Relaxed structures: P-3m1 Ti2O(0001) on Fm-3m CoSi2(111)

7 cells of Ti2O(0001) on 4 of CoSi2(111), with [41-50] along [10-1]; the film is strained by −3.8% and −3.8% in the plane and +2.7% along its normal. The learned potential PET-MAD placed the film on the substrate, for up to three pairs of terminations. DFT then relaxed up to 6 Å on each side of the interface, with the rest of the substrate held and the rest of the film rigid, and the same atoms of each slab alone.

The interface (16 Co, 21 O, 32 Si and 42 Ti atoms), relaxed in r2SCAN+rVV10:
111
Lattice="7.5065 0 0 -3.7533 6.5009 0 0 0 40.32" pbc="T T F"
Si -0.005 2.168 7.363
Si 3.748 2.168 7.363
Si -1.882 5.418 7.363
Si 1.871 5.418 7.363
Co 1.873 3.248 7.98
Co 5.626 3.248 7.98
Co -0.004 6.499 7.98
Co 3.749 6.499 7.98
Si 1.873 1.083 8.757
Si 5.626 1.083 8.757
Si -0.004 4.333 8.757
Si 3.749 4.333 8.757
Si 3.75 0.002 10.28
Si 7.504 0.002 10.28
Si 1.874 3.252 10.28
Si 5.627 3.252 10.28
Co 1.87 1.084 11.053
Co 5.623 1.084 11.053
Co -0.007 4.334 11.053
Co 3.747 4.334 11.053
Si -0.003 2.168 11.82
Si 3.75 2.168 11.82
Si -1.88 5.418 11.82
Si 1.873 5.418 11.82
Si 1.873 1.056 13.351
Si 5.619 1.096 13.351
Si 0.026 4.333 13.35
Si 3.757 4.328 13.353
Co 0.001 2.162 14.117
Co 3.721 2.163 14.119
Co -1.859 5.382 14.12
Co 1.897 5.441 14.119
Si 5.613 3.217 14.877
Si 1.857 3.275 14.878
Si -3.72 6.498 14.879
Si -0.002 6.497 14.896
Si -0.005 2.165 16.371
Si 3.69 2.168 16.363
Si -1.859 5.362 16.363
Si 1.905 5.462 16.363
Co 0.168 0.013 17.23
Co 5.551 3.09 17.227
Co 1.77 3.389 17.23
Co -0.004 6.497 17.276
Si 5.731 0.907 17.803
Si 1.971 1.259 17.806
Si -0.212 4.326 17.807
Si 3.748 4.33 17.778
Ti -0.006 2.161 19.235
Ti 2.604 3.144 19.796
Ti -2.164 3.921 19.796
Ti 3.295 5.912 19.793
Ti 2.144 0.07 19.941
Ti 4.617 1.333 19.942
Ti 0.725 5.058 19.947
Ti 6.443 0.954 21.988
Ti 1.563 1.839 21.987
Ti -0.517 3.671 21.989
Ti 4.248 2.789 22.15
Ti -2.685 5.521 22.149
Ti 2.171 4.652 22.15
Ti -0.007 6.488 22.173
O 0.525 0.623 23.412
O 5.909 2.461 23.413
O 1.056 3.38 23.413
O 3.181 1.539 23.455
O 3.748 4.322 23.488
O -1.067 5.222 23.456
O 1.622 6.203 23.455
Ti 2.137 0.298 24.788
Ti 4.822 1.228 24.788
Ti -0.005 2.155 24.779
Ti 2.671 3.081 24.786
Ti -2.145 4.009 24.787
Ti 0.532 4.939 24.788
Ti 3.213 5.876 24.787
Ti 6.428 0.917 27.019
Ti 1.603 1.845 27.019
Ti 4.284 2.774 27.019
Ti -0.542 3.703 27.019
Ti 2.139 4.631 27.019
Ti -2.687 5.56 27.019
Ti -0.006 6.489 27.019
O 0.532 0.608 28.366
O 3.212 1.536 28.366
O 5.893 2.465 28.366
O 1.068 3.394 28.366
O 3.749 4.322 28.366
O -1.077 5.251 28.366
O 1.604 6.18 28.366
Ti 2.143 0.296 29.687
Ti 4.824 1.225 29.687
Ti -0.002 2.153 29.687
Ti 2.679 3.082 29.687
Ti -2.147 4.011 29.687
Ti 0.534 4.939 29.687
Ti 3.215 5.868 29.687
Ti 6.427 0.912 32.051
Ti 1.601 1.84 32.051
Ti 4.282 2.769 32.051
Ti -0.544 3.698 32.051
Ti 2.137 4.627 32.051
Ti -2.689 5.555 32.051
Ti -0.008 6.484 32.051
O 0.528 0.601 32.988
O 3.209 1.53 32.988
O 5.89 2.459 32.988
O 1.064 3.388 32.988
O 3.745 4.316 32.988
O -1.081 5.245 32.988
O 1.6 6.173 32.988

The strained slab of P-3m1 Ti2O(0001) alone (21 O and 42 Ti atoms), relaxed in r2SCAN+rVV10:
63
Lattice="7.5065 0 0 -3.7533 6.5009 0 0 0 26.88" pbc="T T F"
Ti 2.141 0.29 6.905
Ti 4.823 1.219 6.905
Ti -0.003 2.147 6.905
Ti 2.674 3.077 6.907
Ti -2.148 4.006 6.905
Ti 0.532 4.936 6.901
Ti 3.211 5.863 6.904
Ti 6.43 0.91 9.127
Ti 1.605 1.838 9.128
Ti 4.285 2.767 9.126
Ti -0.54 3.696 9.125
Ti 2.14 4.625 9.127
Ti -2.686 5.553 9.126
Ti -0.004 6.482 9.126
O 0.532 0.6 10.477
O 3.214 1.528 10.477
O 5.894 2.458 10.477
O 1.069 3.386 10.477
O 3.75 4.315 10.477
O -1.076 5.243 10.476
O 1.605 6.172 10.477
Ti 2.141 0.291 11.83
Ti 4.822 1.22 11.83
Ti -0.004 2.148 11.83
Ti 2.677 3.077 11.83
Ti -2.149 4.005 11.83
Ti 0.532 4.934 11.83
Ti 3.213 5.863 11.83
Ti 6.431 0.908 14.063
Ti 1.605 1.837 14.063
Ti 4.286 2.766 14.063
Ti -0.539 3.694 14.063
Ti 2.141 4.623 14.063
Ti -2.684 5.552 14.063
Ti -0.003 6.481 14.063
O 0.534 0.599 15.41
O 3.215 1.528 15.41
O 5.896 2.457 15.41
O 1.07 3.385 15.41
O 3.751 4.314 15.41
O -1.075 5.243 15.41
O 1.606 6.171 15.41
Ti 2.145 0.288 16.732
Ti 4.826 1.216 16.732
Ti 0 2.145 16.732
Ti 2.681 3.074 16.732
Ti -2.144 4.002 16.732
Ti 0.536 4.931 16.732
Ti 3.217 5.86 16.732
Ti 6.429 0.903 19.095
Ti 1.603 1.832 19.095
Ti 4.284 2.761 19.095
Ti -0.541 3.689 19.095
Ti 2.14 4.618 19.095
Ti -2.686 5.547 19.095
Ti -0.005 6.476 19.095
O 0.53 0.593 20.033
O 3.211 1.522 20.033
O 5.892 2.45 20.033
O 1.067 3.379 20.033
O 3.748 4.308 20.033
O -1.078 5.237 20.033
O 1.603 6.165 20.033
